Relaxed structures: amorphous SiO2/HfO2 with an oxide layer of 50% Na and 50% V

Each slab has the added oxide between SiO2 below and HfO2 above. Learned potentials melted, quenched and relaxed it. DFT then relaxed only its middle, for up to 12 steps.

A slab (Hf24Na4O108Si24V4), relaxed in r2SCAN:
164
Lattice="10.5 0 0 0 10.5 0 0 0 29" pbc="T T F"
O 4.412 6.795 5.334
O 7.144 5.593 5.435
O 6.762 8.245 5.473
O 9.366 8.758 5.482
O 7.743 0.365 5.668
O 1.712 7.989 5.664
Si 6.051 6.814 5.849
O 9.973 4.476 5.916
O 1.966 5.513 5.87
Si 2.872 6.86 6.055
Si 7.913 9.271 6.063
O 7.751 3.126 6.213
Si 8.308 4.665 6.239
O 5.55 1.588 6.344
Si 0.274 8.526 6.302
Si 7.18 1.645 6.543
Si 0.908 4.649 6.776
O 0.64 10.018 6.793
O 3.124 0.401 6.894
O 1.903 3.441 7.299
Si 4.538 0.977 7.462
O 5.881 6.712 7.461
O 10.245 7.582 7.502
O 8.402 5.485 7.636
O 3.268 7.054 7.632
O 7.734 9.245 7.711
Si 1.796 0.036 7.764
O 4.245 4.676 7.837
O 7.498 1.3 8.121
O 0.429 5.288 8.208
Si 4.544 6.226 8.219
Si 3.195 3.532 8.311
Si 9.655 6.299 8.287
O 5.365 10.351 8.312
O 4.045 2.17 8.419
O 1.057 1.199 8.659
Si 6.973 10.341 8.67
O 2.264 9.379 8.81
O 9.729 3.089 8.989
Na 7.689 3.469 9.287
Si 0.046 1.978 9.684
O 9.131 6.845 9.687
O 2.83 3.957 9.817
O 4.908 6.61 9.753
O 7.1 9.857 10.168
Si 2.065 8.978 10.385
O 9.583 0.851 10.454
O 1.628 7.403 10.616
O 1.023 2.438 10.969
O 3.505 9.319 11.019
O 6.548 2.622 11.071
O 7.92 4.945 11.137
Si 8.634 6.34 11.123
Si 2.106 3.597 11.211
Si 5.491 6.613 11.25
O 7.178 7.38 11.341
O 0.901 9.726 11.26
Si 7.292 9.099 11.555
O 1.392 4.973 11.686
Si 10.032 10.458 11.716
O 5.483 5.133 11.804
Si 1.049 6.529 11.868
O 9.913 6.647 12.066
O 8.784 9.387 12.055
V 6.675 3.767 12.17
O 4.68 7.538 12.243
O 3.155 3.198 12.385
Si 4.354 9.227 12.421
O 6.076 9.491 12.524
O 4.307 0.555 12.552
O 10.133 0.795 13.09
O 8.139 3.413 13.149
O 1.85 6.929 13.225
O 5.551 3.123 13.446
V 3.894 1.857 13.481
Na 3.619 5.386 13.536
O 3.37 9.056 13.724
Na 6.97 0.954 13.797
O 2.37 1.486 14.143
Si 2.102 8.186 14.256
O 0.708 8.961 14.362
Hf 0.533 1.788 14.525
Si 8.733 4.048 14.518
O 5.843 5.384 14.551
O 10.262 3.6 14.653
O 8.53 5.635 14.667
O 4.72 1.598 14.995
O 8.112 0.034 15.496
Hf 5.387 3.516 15.596
O 7.722 3.464 15.659
V 7.017 5.892 15.657
O 2.582 7.574 15.701
Hf 9.825 9.47 15.722
O 3.523 4.118 15.756
O 6.885 7.501 15.931
O 0.266 0.69 16.048
O 9.633 7.868 16.757
O 6.115 4.988 16.959
Na 2.352 0.722 17.21
O 6.116 2.26 17.22
O 1.174 2.762 17.204
Hf 7.464 0.625 17.306
O 1.323 9.184 17.329
O 6.332 9.436 17.396
Hf 2.403 4.229 17.46
O 1.404 6.045 17.463
V 2.199 7.707 17.455
O 8.407 5.847 17.616
O 8.791 2.083 17.927
Hf 7.707 3.918 17.939
Hf 7.823 7.867 17.89
O 8.89 9.858 18.005
O 3.688 8.014 18.144
O 3.818 3.56 18.534
O 4.001 0.518 18.708
Hf 0.041 2.497 18.896
Hf 10.256 5.937 18.947
Hf 0.025 9.25 19.02
Hf 5.146 9.378 18.986
Hf 5.083 2.2 19.061
O 9.311 4.162 19.188
O 0.831 0.625 19.343
O 1.273 7.62 19.337
O 6.519 0.568 19.397
O 6.525 3.745 19.447
O 1.264 4.2 19.36
O 9.23 7.625 19.39
O 6.496 7.81 19.407
O 0.039 2.354 21.065
O 5.285 2.355 21.089
O 0.038 5.852 21.065
O 5.284 5.854 21.088
O 0.037 9.353 21.065
O 5.284 9.354 21.089
O 2.567 2.347 21.274
O 7.812 2.356 21.272
O 2.566 5.849 21.271
O 7.811 5.854 21.273
O 2.567 9.349 21.274
O 7.809 9.355 21.275
Hf 1.452 4.098 21.55
Hf 1.452 0.598 21.553
Hf 6.697 0.605 21.57
Hf 6.697 4.104 21.571
Hf 1.452 7.599 21.55
Hf 6.697 7.603 21.57
Hf 4.032 2.348 22.672
Hf 9.289 2.353 22.652
Hf 4.031 5.848 22.67
Hf 9.289 5.852 22.652
Hf 4.032 9.348 22.672
Hf 9.288 9.353 22.652
O 0.08 0.603 23.02
O 5.327 0.602 23.044
O 0.083 4.1 23.021
O 5.328 4.102 23.046
O 0.081 7.603 23.019
O 5.328 7.6 23.045
O 2.884 0.598 23.093
O 8.141 0.606 23.087
O 2.884 4.098 23.088
O 8.143 4.105 23.088
O 2.884 7.598 23.088
O 8.142 7.603 23.087

A slab (Hf24Na4O108Si24V4), relaxed in r2SCAN:
164
Lattice="10.5 0 0 0 10.5 0 0 0 29" pbc="T T F"
O 4.008 6.889 5.211
O 0.987 2.714 5.348
O 1.86 5.415 5.337
O 1.375 8.033 5.394
O 0.278 0.039 5.541
O 5.607 4.732 5.581
O 6.736 7.254 5.595
O 9.162 8.438 5.748
Si 2.464 6.873 5.807
O 5.872 1.86 5.932
Si 5.41 6.345 5.905
Si 0.933 4.253 5.97
Si 0.179 8.973 6.048
O 9.908 4.815 6.076
Si 1.073 1.298 6.2
O 6.916 9.828 6.194
O 2.594 0.757 6.421
Si 6.163 3.413 6.398
O 7.766 3.491 6.417
Si 7.649 8.38 6.386
Si 6.219 0.589 6.929
Si 8.824 4.387 7.216
O 2.664 7.051 7.427
O 1.383 4.031 7.5
O 5.21 6.527 7.503
O 4.829 0.07 7.625
O 0.377 8.959 7.646
O 0.527 1.597 7.73
Si 3.307 0.58 7.876
O 5.564 3.476 7.899
O 8.032 5.595 7.896
O 7.292 1.156 8.041
O 7.77 8.082 7.996
Si 3.836 6.4 8.354
O 3.392 2.081 8.499
Si 0.557 3.048 8.478
O 9.531 3.603 8.456
O 3.46 4.846 8.477
Si 4.21 3.451 8.762
O 2.446 10.055 8.839
Si 8.072 6.83 8.939
Si 1.014 9.398 9.097
Si 7.4 0.798 9.643
O 9.47 7.025 9.753
O 3.6 6.949 9.86
O 0.841 2.632 9.996
O 7.31 9.774 9.975
O 0.169 10.431 10.024
O 6.949 6.521 10.082
O 1.384 8.229 10.142
O 8.767 1.563 10.185
O 6.206 1.561 10.44
O 4.513 3.424 10.365
Si 10.317 1.435 10.565
Si 2.267 7.099 10.869
Na 5.726 8.576 10.955
O 6.897 4.01 11.201
O 1.01 6.005 11.151
Si 5.755 2.852 11.263
Si 9.956 6.654 11.289
Si 7.138 5.574 11.428
Na 8.733 9.528 11.519
O 8.733 5.682 11.825
O 0.066 1.754 12.11
Na 1.391 3.727 12.325
O 3.491 4.719 12.35
O 3.094 7.354 12.253
O 10.029 7.893 12.3
O 5.938 6.166 12.366
O 5.474 2.451 12.822
V 4.203 6.032 12.91
O 6.821 9.131 12.9
O 7.929 2.159 13.476
O 9.526 10.445 13.454
V 9.546 1.584 13.647
O 0.156 3.135 14.123
Si 6.381 2.014 14.154
Hf 9.797 8.387 14.292
O 7.9 7.517 14.529
V 6.835 9.1 14.535
O 4.199 5.864 14.563
O 6.212 0.49 14.663
O 10.262 6.674 15.095
O 0.958 9.055 15.107
O 5.399 8.428 15.208
O 6.13 3.021 15.395
O 9.581 1.566 15.518
O 8.375 9.621 15.545
Si 10.147 3.132 15.662
O 8.907 4.108 15.929
Hf 8.604 6.061 15.945
Na 4.482 0.097 16.153
O 6.639 6.197 16.436
Hf 4.618 6.827 16.354
O 2.731 7.426 16.418
Si 1.681 8.65 16.489
O 0.801 3.345 16.773
O 2.498 9.979 16.972
Hf 8.739 0.325 17.219
Hf 6.164 3.129 17.44
O 7.527 1.758 17.607
O 4.817 1.728 17.742
O 0.56 8.594 17.741
O 4.856 5.13 17.812
O 8.947 6.465 17.853
O 10.42 1.139 17.97
O 5.26 7.913 17.971
O 8.33 9.32 18.422
V 1.126 2.999 18.49
Hf 6.725 6.42 18.513
Hf 1.334 10.377 18.627
O 7.379 4.464 18.692
O 2.198 4.234 18.78
O 2.245 1.756 19.016
O 2.958 6.791 19.509
Hf 9.558 8.165 19.464
Hf 4.294 1.19 19.604
Hf 3.89 5.054 19.633
O 10.409 3.378 19.662
Hf 9.146 5.104 19.682
Hf 4.172 8.328 19.665
O 2.998 9.96 19.671
O 4.987 3.121 20.004
O 0.089 6.438 20.035
O 5.405 6.473 20.117
O 8.004 6.769 20.055
O 0.177 9.736 20.102
O 5.44 10.103 20.066
O 4.153 1.298 21.734
O 9.403 1.301 21.723
O 4.152 4.797 21.735
O 9.406 4.803 21.72
O 4.149 8.305 21.735
O 9.403 8.312 21.72
O 1.434 1.302 21.926
O 6.681 1.299 21.928
O 1.435 4.8 21.922
O 6.681 4.802 21.921
O 1.432 8.304 21.927
O 6.678 8.302 21.922
Hf 0.32 3.05 22.205
Hf 5.567 3.05 22.215
Hf 0.322 6.551 22.204
Hf 5.566 6.551 22.215
Hf 0.318 10.054 22.208
Hf 5.564 10.051 22.218
Hf 2.904 1.299 23.32
Hf 8.158 1.3 23.311
Hf 2.903 4.797 23.318
Hf 8.157 4.802 23.305
Hf 2.902 8.301 23.321
Hf 8.156 8.303 23.307
O 4.201 3.047 23.691
O 1.756 3.051 23.742
O 7.011 3.055 23.736
O 9.451 3.053 23.676
O 1.759 6.548 23.736
O 4.201 6.55 23.691
O 7.012 6.553 23.735
O 9.454 6.554 23.673
O 4.2 10.05 23.696
O 7.01 10.049 23.74
O 1.757 10.052 23.742
O 9.452 10.054 23.683

A slab (Hf24Na4O108Si24V4), relaxed in r2SCAN:
164
Lattice="10.5 0 0 0 10.5 0 0 0 29" pbc="T T F"
O 7.545 0.778 5.173
O 10.329 0.141 5.289
O 1.851 8.677 5.401
O 4.796 1.503 5.517
O 2.401 5.958 5.619
O 2.276 0.732 5.667
O 6.737 3.185 5.685
Si 8.825 0.057 5.902
Si 6.364 1.635 5.93
O 4.416 7.71 5.902
O 8.548 8.969 5.897
Si 1.202 10.078 5.995
O 6.147 5.694 6.097
Si 2.773 7.508 6.054
O 2.776 3.269 6.177
Si 3.366 1.736 6.284
O 0.393 4.509 6.633
Si 2.027 4.667 6.587
Si 6.69 4.343 6.798
O 9.346 6.672 6.838
Si 5.548 6.995 6.859
Si 8.456 7.984 7.162
O 8.212 4.478 7.34
O 8.913 0.657 7.434
Si 9.656 5.201 7.449
O 6.854 7.806 7.371
O 6.475 1.238 7.513
O 0.888 9.844 7.585
O 2.497 7.604 7.654
O 3.584 1.217 7.8
O 5.593 3.934 7.94
O 2.55 5.073 8.075
O 4.798 6.534 8.219
Si 7.773 1.135 8.496
O 9.142 8.653 8.467
Si 3.217 6.475 8.565
Si 0.05 9.358 8.887
O 10.115 5.268 8.996
O 8.234 2.537 9.164
Si 3.919 1.069 9.353
Si 5.31 3.692 9.521
O 5.125 2.091 9.746
O 7.433 0.2 9.781
O 0.852 8.269 9.794
O 10.272 0.086 9.926
O 4.376 10.107 9.931
O 2.554 1.449 10.148
O 3.066 6.832 10.098
O 3.944 4.277 10.151
O 6.616 4.308 10.272
Si 7.865 3.305 10.563
Si 10.352 5.034 10.577
O 1.376 4.553 10.889
O 9.212 4.008 11.095
O 10.149 6.455 11.321
Si 0.526 7.797 11.316
Si 7.324 0.619 11.368
Si 2.897 4.293 11.404
Si 4.58 9.838 11.546
Si 10.216 0.04 11.559
O 7.213 2.22 11.561
Si 3.291 7.08 11.661
Si 2.415 1.406 11.777
O 4.384 8.248 11.9
O 6.076 10.297 11.986
O 8.74 0.363 12.125
O 0.879 1.015 12.132
O 10.338 9.017 12.072
O 2.864 2.907 12.244
O 1.856 7.553 12.224
O 3.455 0.257 12.293
O 3.501 5.574 12.295
O 8.058 7.264 13.763
Na 4.9 5.489 14.39
Na 1.057 7.071 14.489
O 9.077 4.922 14.647
Na 9.208 0.124 14.833
O 1.006 3.209 14.832
O 7.956 2.268 14.923
O 4.539 3.25 14.918
O 0.78 9.584 14.875
V 8.263 6.454 15.136
O 3.027 8.232 15.5
Hf 9.642 3.313 15.637
Hf 2.747 3.472 15.713
O 6.737 5.116 15.683
O 2.937 5.445 15.706
Hf 6.371 2.965 15.935
O 2.899 0.49 15.952
O 9.837 6.96 15.956
V 1.956 9.531 15.994
O 7.281 7.429 16.332
O 10.151 1.43 16.473
Na 6.575 9.799 16.533
O 5.497 1.399 16.786
Hf 3.043 6.882 17.154
O 1.378 8.101 17.289
O 7.866 3.146 17.395
O 10.39 4.151 17.353
O 2.553 2.724 17.61
O 5.231 4.186 17.624
Hf 6.603 5.95 17.586
O 4.654 9.534 17.619
O 8.76 10.206 17.688
Hf 3.88 0.857 17.791
Hf 10.362 6.337 17.768
O 4.879 6.891 17.81
O 1.266 10.464 17.75
V 10.164 0.765 18.009
O 1.756 5.604 18.081
O 8.507 5.667 18.162
O 10.217 2.249 19.022
Hf 1.438 3.821 18.989
Hf 8.674 3.84 19.037
O 6.901 7.575 19.055
O 4.821 2.159 19.207
O 3.082 7.738 19.24
O 10.137 7.755 19.163
Hf 5.042 8.527 19.241
Hf 1.484 8.981 19.237
V 4.954 3.783 19.304
Hf 8.379 8.943 19.284
O 6.651 4.597 19.626
O 3.173 10.342 19.628
O 3.364 4.498 19.669
O 10.335 4.901 19.731
O 6.69 10.018 19.714
O 10.225 10.21 19.734
O 1.496 3.705 21.333
O 4.997 3.705 21.331
O 8.5 3.707 21.329
O 1.489 8.957 21.326
O 4.998 8.955 21.326
O 8.508 8.957 21.326
O 1.496 0.984 21.52
O 4.998 0.98 21.522
O 8.499 0.983 21.517
O 1.495 6.231 21.522
O 4.996 6.23 21.523
O 8.497 6.233 21.518
Hf 3.244 5.116 21.816
Hf 6.747 5.117 21.813
Hf 10.245 5.114 21.814
Hf 3.245 10.37 21.809
Hf 6.75 10.368 21.808
Hf 10.247 10.365 21.811
Hf 1.496 2.45 22.915
Hf 4.998 2.452 22.913
Hf 8.499 2.45 22.911
Hf 1.494 7.704 22.91
Hf 4.997 7.703 22.909
Hf 8.499 7.703 22.909
O 3.247 1.304 23.337
O 6.748 1.303 23.336
O 10.247 1.3 23.338
O 3.247 3.745 23.288
O 6.749 3.745 23.284
O 10.243 3.743 23.287
O 3.245 6.556 23.338
O 6.747 6.555 23.336
O 10.244 6.551 23.338
O 3.243 8.996 23.277
O 6.75 8.995 23.277
O 10.248 8.994 23.289

A slab (Hf24Na4O108Si24V4), relaxed in r2SCAN:
164
Lattice="10.5 0 0 0 10.5 0 0 0 29" pbc="T T F"
O 3.939 5.173 5.21
O 6.318 6.711 5.188
O 1.421 1.264 5.441
O 8.316 8.392 5.366
O 9.181 1.003 5.508
O 1.202 4.577 5.506
O 3.978 0.631 5.642
O 0.269 9.429 5.642
O 8.992 4.563 5.704
O 10.44 6.802 5.714
O 5.67 9.144 5.674
O 6.534 1.057 5.867
Si 5.37 5.598 5.879
Si 6.825 8.054 5.949
Si 0.126 0.5 6.025
O 6.305 4.277 6.036
Si 2.709 4.539 6.098
Si 9.786 8.22 6.072
Si 10.389 5.257 6.187
Si 5.329 0.082 6.317
Si 2.78 1.459 6.311
O 3.137 3.019 6.396
Si 7.97 1.132 6.589
Si 7.769 4.099 6.694
O 8.038 2.604 7.224
O 4.993 6.322 7.28
O 2.613 5.385 7.482
O 0.086 0.824 7.637
O 7.034 8.044 7.578
O 9.595 8.329 7.688
O 8.042 10.459 7.701
O 2.591 0.856 7.812
O 10.423 5.112 7.821
O 5.168 0.045 7.94
O 7.86 4.992 8.044
Si 3.793 6.082 8.323
Si 8.206 8.943 8.267
Si 1.27 0.757 8.739
Si 9.235 4.966 8.913
O 3.303 7.459 9.015
O 4.386 5.086 9.435
Si 5.107 0.292 9.527
O 1.165 9.854 9.538
O 9.404 3.621 9.811
O 1.308 1.919 9.861
O 8.153 8.879 9.857
O 4.307 1.641 10.016
O 9.113 6.174 9.988
O 6.608 0.597 10.053
O 4.504 9.445 10.267
Si 3.654 8.075 10.475
O 6.647 5.687 10.821
Si 5.077 5.394 10.863
Si 1.088 9.502 11.126
Si 8.161 6.003 11.309
O 4.346 6.829 11.323
O 2.295 8.407 11.336
Si 9.255 3.313 11.411
Si 8.534 8.869 11.436
Si 1.439 1.909 11.498
Si 4.432 2.401 11.476
Si 7.042 0.977 11.573
O 8.16 2.137 11.607
O 4.857 3.972 11.611
O 10.147 8.957 11.556
O 1.34 0.357 11.969
O 2.897 2.405 12.027
O 0.196 2.825 12.002
O 8.712 4.69 12.104
O 8.129 7.428 12.072
O 7.73 10.105 12.145
O 5.631 1.543 12.249
Na 2.569 6.714 13.038
O 0.314 6.184 13.811
O 4.304 5.806 14.254
O 1.861 8.057 14.796
V 0.892 6.764 15.226
O 1.806 1.984 15.348
O 6.726 8.664 15.294
Na 4.021 2.109 15.68
O 2.164 5.547 15.791
V 3.891 5.669 15.819
Na 8.006 6.517 15.972
Na 1.641 9.776 16.126
V 0.5 2.142 16.338
O 10.092 3.595 16.327
O 4.613 4.199 16.34
O 10.143 7.255 16.341
O 4.823 10.473 16.303
O 10.195 0.625 16.41
O 4.582 7.359 16.435
V 5.546 8.908 16.353
O 6.163 8.896 18.015
O 3.538 2.115 18.117
O 0.927 2.202 18.082
O 8.697 5.662 18.093
O 3.47 5.639 18.203
O 0.835 9.142 18.222
O 8.787 9.116 18.195
O 6.024 2.139 18.252
O 8.883 2.109 18.339
O 0.711 5.623 18.31
O 5.972 5.648 18.291
O 3.639 9.118 18.328
Hf 9.889 0.294 18.521
Hf 4.664 0.464 18.525
Hf 4.73 3.877 18.509
Hf 9.884 3.984 18.451
Hf 9.995 7.383 18.46
Hf 4.615 7.277 18.666
Hf 7.398 2.137 19.735
Hf 7.365 5.638 19.734
Hf 2.135 2.154 19.751
Hf 2.065 5.597 19.755
Hf 2.126 9.132 19.763
Hf 7.414 9.087 19.758
O 8.457 0.326 20.025
O 3.233 0.434 19.992
O 3.255 3.861 19.96
O 8.469 3.933 19.956
O 8.507 7.358 19.967
O 5.94 0.258 20.105
O 0.697 0.433 20.141
O 3.194 7.335 20.076
O 0.691 3.81 20.152
O 5.957 3.871 20.191
O 0.701 7.412 20.176
O 5.957 7.44 20.204
O 1.84 2.116 21.86
O 7.09 2.117 21.862
O 1.841 5.625 21.857
O 7.091 5.622 21.861
O 1.842 9.123 21.858
O 7.091 9.123 21.861
O 4.563 2.126 22.055
O 9.812 2.127 22.055
O 4.564 5.625 22.056
O 9.812 5.626 22.053
O 4.563 9.125 22.054
O 9.815 9.124 22.055
Hf 0.429 0.376 22.342
Hf 5.679 0.375 22.344
Hf 0.426 3.877 22.344
Hf 5.678 3.876 22.348
Hf 0.429 7.375 22.342
Hf 5.678 7.377 22.345
Hf 3.093 2.123 23.444
Hf 8.343 2.123 23.446
Hf 3.092 5.624 23.443
Hf 8.343 5.625 23.446
Hf 3.092 9.124 23.444
Hf 8.345 9.124 23.445
O 1.799 0.375 23.816
O 7.05 0.376 23.817
O 1.8 3.877 23.813
O 7.05 3.874 23.819
O 1.799 7.377 23.816
O 7.05 7.378 23.817
O 4.24 0.375 23.868
O 9.491 0.374 23.868
O 4.24 3.874 23.871
O 9.491 3.876 23.871
O 4.24 7.374 23.869
O 9.492 7.373 23.87

A slab (Hf24Na4O108Si24V4), relaxed in r2SCAN:
164
Lattice="10.5 0 0 0 10.5 0 0 0 29" pbc="T T F"
O 1.486 5.811 5.108
O 1.448 0.438 5.402
O 2.027 2.975 5.364
O 0.643 8.482 5.465
O 9.312 0.175 5.783
O 3.98 1.221 5.779
Si 1.259 4.335 5.822
O 6.756 0.891 5.945
O 10.128 4.132 5.861
Si 1.515 7.2 6.017
O 5.111 9.277 6.026
Si 0.287 9.986 6.024
Si 2.407 1.551 6.098
O 3.102 7.544 6.231
Si 5.26 0.381 6.35
Si 8.188 0.898 6.757
Si 4.492 8.036 6.909
O 7.865 5.227 7.038
O 8.543 2.497 7.084
Si 9.067 4.085 7.116
O 5.612 6.841 7.105
O 1.867 4.511 7.325
O 0.76 6.857 7.423
O 0.387 9.993 7.647
O 2.063 1.444 7.728
Si 6.961 6.324 7.903
O 5.217 0.581 7.951
O 8.077 10.421 8.102
Si 0.943 5.465 8.245
O 7.754 7.709 8.336
O 10.018 4.666 8.367
O 4.125 8.691 8.366
Si 0.948 0.635 8.648
O 10.237 1.603 9.148
Si 7.763 9.186 9.107
Si 4.861 9.972 9.059
O 6.623 5.508 9.274
O 1.635 5.653 9.641
O 6.235 9.349 9.684
O 8.151 3.254 9.766
O 1.528 10.392 9.97
O 4.041 0.159 10.236
Si 9.338 2.263 10.333
Si 7.03 4.304 10.289
O 8.776 9.331 10.328
O 5.639 3.695 10.895
Si 2.666 0.294 11.065
O 10.422 3.167 11.176
Si 2.021 5.817 11.192
Na 5.338 6.951 11.245
O 8.61 1.157 11.284
O 2.336 1.828 11.448
O 3.179 6.817 11.469
O 2.242 4.324 11.848
O 7.479 4.912 11.761
Si 9.327 10.008 11.785
O 0.589 6.182 11.945
O 10.437 8.757 11.898
Si 1.366 2.994 11.96
O 2.869 9.96 12.45
Si 6.07 4.172 12.457
O 0.028 0.492 12.627
O 5.405 0.078 12.812
Si 0.139 7.479 12.771
Na 9.413 4.637 12.905
O 8.203 9.809 12.951
O 6.556 2.852 13.235
O 5.219 5.235 13.235
Hf 7.1 0.925 13.368
O 9.188 6.949 13.396
O 0.829 2.781 13.509
Na 3.374 6.675 13.637
Si 4.071 10.07 13.557
Si 10.45 1.446 13.896
O 1.219 7.698 13.999
O 8.906 1.753 14.387
O 4.3 8.751 14.462
O 3.659 0.774 14.667
V 8.497 7.579 14.895
O 6.901 8.123 14.959
O 6.326 0.753 15.271
O 0.392 0.965 15.41
Na 4.966 4.592 15.384
O 9.809 8.61 15.447
Si 0.849 8.026 15.557
V 4.816 1.137 15.933
O 8.549 6.312 15.937
O 3.626 6.484 15.869
Hf 5.168 7.743 16.073
O 1.761 9.144 16.292
V 9.379 1.273 16.357
O 4.752 2.673 16.383
O 0.928 6.669 16.424
O 8.392 10.468 16.621
O 8.251 2.634 16.743
O 6.102 6.071 16.665
O 4.515 0.164 17.446
Hf 2.561 6.351 17.556
O 6.276 8.423 17.76
O 10.15 1.346 17.923
Hf 7.615 6.29 17.905
O 3.727 8.051 17.896
O 3.425 4.681 17.993
Hf 2.587 9.816 17.953
O 8.895 4.673 18.05
O 8.762 8.05 18.094
V 7.764 2.955 18.405
O 6.448 3.984 18.503
Hf 7.623 9.821 18.453
O 6.826 1.417 18.631
O 2.481 1.165 18.728
O 0.899 6.379 19.067
O 1.012 9.508 19.143
Hf 4.804 0.985 19.431
Hf 4.737 4.736 19.439
O 6.183 6.365 19.435
Hf 10.251 4.751 19.505
Hf 10.166 8.036 19.51
Hf 5.069 8.07 19.521
Hf 0.701 1.289 19.604
O 0.952 3.184 19.719
O 6.153 9.839 19.838
O 8.738 2.935 19.887
O 3.676 9.774 19.922
O 4.213 2.832 19.981
O 3.68 6.449 19.974
O 8.964 6.358 20.035
O 8.969 9.811 19.951
O 4.881 1.116 21.609
O 10.127 1.125 21.598
O 4.884 4.618 21.607
O 10.129 4.623 21.601
O 4.885 8.111 21.612
O 10.132 8.12 21.602
O 2.354 1.111 21.793
O 7.6 1.126 21.801
O 2.354 4.61 21.795
O 7.602 4.628 21.806
O 2.358 8.11 21.8
O 7.603 8.123 21.805
Hf 3.47 2.862 22.087
Hf 8.716 2.875 22.086
Hf 3.472 6.359 22.09
Hf 8.718 6.374 22.09
Hf 3.47 9.862 22.092
Hf 8.715 9.875 22.084
Hf 0.88 1.113 23.181
Hf 6.132 1.121 23.195
Hf 0.882 4.611 23.185
Hf 6.131 4.621 23.197
Hf 0.883 8.111 23.186
Hf 6.133 8.118 23.199
O 2.03 2.859 23.608
O 4.838 2.87 23.564
O 7.28 2.872 23.617
O 10.088 2.871 23.558
O 2.027 6.358 23.609
O 4.835 6.362 23.572
O 7.28 6.374 23.623
O 10.086 6.369 23.563
O 2.025 9.861 23.609
O 4.834 9.868 23.571
O 7.277 9.872 23.614
O 10.085 9.874 23.555

A slab (Hf24Na4O108Si24V4), relaxed in r2SCAN:
164
Lattice="10.5 0 0 0 10.5 0 0 0 29" pbc="T T F"
O 1.109 0.936 5.238
O 3.78 10.468 5.16
O 9.047 0.356 5.449
O 6.567 9.819 5.418
O 8.426 7.992 5.577
Si 2.573 0.771 5.919
Si 8.095 9.594 5.951
Si 10.237 1.318 6.073
O 10.096 2.97 6.084
O 6.473 6.124 6.075
Si 5.128 10.182 6.084
O 3.135 2.263 6.258
O 8.878 5.301 6.322
Si 7.968 6.648 6.433
O 5.051 3.951 6.603
O 5.435 1.147 6.766
Si 9.962 4.317 7.046
O 4.681 8.892 6.969
Si 4.541 2.48 7.054
Si 5.628 5.337 7.226
O 0.673 5.413 7.325
O 2.347 10.496 7.355
O 10.433 0.871 7.628
O 8.275 9.634 7.563
O 2.32 7.533 7.744
O 4.578 6.407 7.834
O 7.896 7.128 8.002
Si 3.906 7.888 7.983
Si 0.96 6.769 8.219
O 10.276 7.886 8.207
O 6.603 4.826 8.425
Si 1.273 0.52 8.459
O 9.624 3.639 8.493
Si 8.754 8.41 8.515
O 4.354 2.448 8.66
O 1.907 1.819 9.221
O 4.033 8.543 9.454
Si 3.176 2.682 9.743
O 1.091 6.28 9.745
O 0.946 9.987 9.663
O 2.781 4.248 9.88
Si 9.175 3.253 9.97
O 8.424 8.735 10.004
O 8.347 1.838 10.136
Si 6.713 4.901 10.078
O 8.226 4.461 10.48
Si 2.166 5.522 10.674
O 5.7 3.843 10.762
O 6.388 6.302 10.815
O 10.487 3.026 10.896
Si 3.74 8.16 11.002
O 3.312 6.596 11.069
O 3.784 2.183 11.182
Si 1.067 9.79 11.282
Si 7.904 1.295 11.618
Si 8.766 8.84 11.558
O 2.541 9.142 11.589
O 6.332 1.501 11.797
Si 5.227 2.685 11.777
O 5.126 8.321 11.83
O 10.377 8.775 11.768
O 0.767 0.721 12.022
O 1.379 5.086 11.982
O 8.216 10.276 11.982
Si 6.317 7.219 12.173
Si 0.011 2.148 12.268
O 7.857 7.789 12.352
O 8.917 2.04 12.686
O 5.161 3.146 13.321
O 0.73 2.974 13.441
Si 1.304 4.519 13.473
O 5.978 6.58 13.612
O 2.807 4.404 14.031
O 0.37 5.473 14.335
O 6.138 9.191 14.542
V 3.931 3.205 14.631
Na 3.735 9.742 14.719
O 3.249 1.735 14.85
V 6.047 7.661 15.131
Na 8.543 9.343 15.093
O 1.477 9.249 15.214
Na 8.061 2.437 15.446
Na 0.874 1.845 16.018
O 4.611 7.619 16.026
O 9.241 0.652 16.133
O 4.484 3.789 16.086
V 0.15 5.301 16.137
O 10.146 7.271 16.074
O 7.446 7.442 16.084
O 9.346 4.224 16.189
O 1.455 4.392 16.518
V 1.072 8.325 16.497
O 2.158 7.044 16.779
O 10.416 9.016 17.828
O 2.431 9.374 17.81
O 2.498 2.078 17.918
O 7.73 2.323 17.878
O 7.633 5.587 17.944
Hf 8.662 7.422 17.859
O 7.855 9.292 17.928
Hf 8.949 0.59 18.035
O 4.993 2.072 18.048
O 10.213 5.747 18.026
Hf 3.834 7.622 18.039
O 4.995 9.353 18.044
O 10.269 2.327 18.073
Hf 3.812 3.773 18.117
O 4.631 5.703 18.09
Hf 8.88 3.97 18.374
Hf 3.695 0.469 18.477
O 2.197 4.179 19.32
O 2.271 7.379 19.439
Hf 6.392 2.206 19.527
Hf 1.121 2.258 19.484
Hf 6.237 5.72 19.472
Hf 1.068 9.216 19.527
Hf 6.441 9.252 19.499
Hf 0.999 5.828 19.597
O 7.448 7.44 19.558
O 7.485 0.518 19.693
O 10.252 0.398 19.818
O 7.447 3.972 19.836
O 2.262 0.452 19.871
O 4.911 3.9 19.893
O 4.96 7.518 19.899
O 4.971 0.474 20.041
O 10.215 4.008 19.998
O 10.233 7.519 19.984
O 0.852 2.228 21.623
O 6.105 2.228 21.628
O 0.855 5.724 21.621
O 6.104 5.729 21.629
O 0.854 9.225 21.623
O 6.107 9.225 21.627
O 3.579 2.23 21.825
O 8.825 2.229 21.816
O 3.578 5.731 21.823
O 8.827 5.731 21.816
O 3.577 9.232 21.825
O 8.829 9.229 21.817
Hf 4.693 0.48 22.116
Hf 9.942 0.48 22.105
Hf 4.694 3.982 22.113
Hf 9.942 3.979 22.103
Hf 4.691 7.482 22.115
Hf 9.943 7.48 22.104
Hf 2.106 2.229 23.209
Hf 7.359 2.227 23.211
Hf 2.105 5.727 23.209
Hf 7.361 5.73 23.21
Hf 2.104 9.228 23.21
Hf 7.361 9.226 23.211
O 0.813 0.479 23.578
O 3.253 0.48 23.64
O 6.067 0.478 23.585
O 8.508 0.478 23.632
O 0.812 3.98 23.577
O 3.254 3.98 23.637
O 6.066 3.982 23.586
O 8.506 3.98 23.629
O 0.812 7.479 23.578
O 3.251 7.48 23.638
O 6.065 7.484 23.585
O 8.509 7.478 23.634
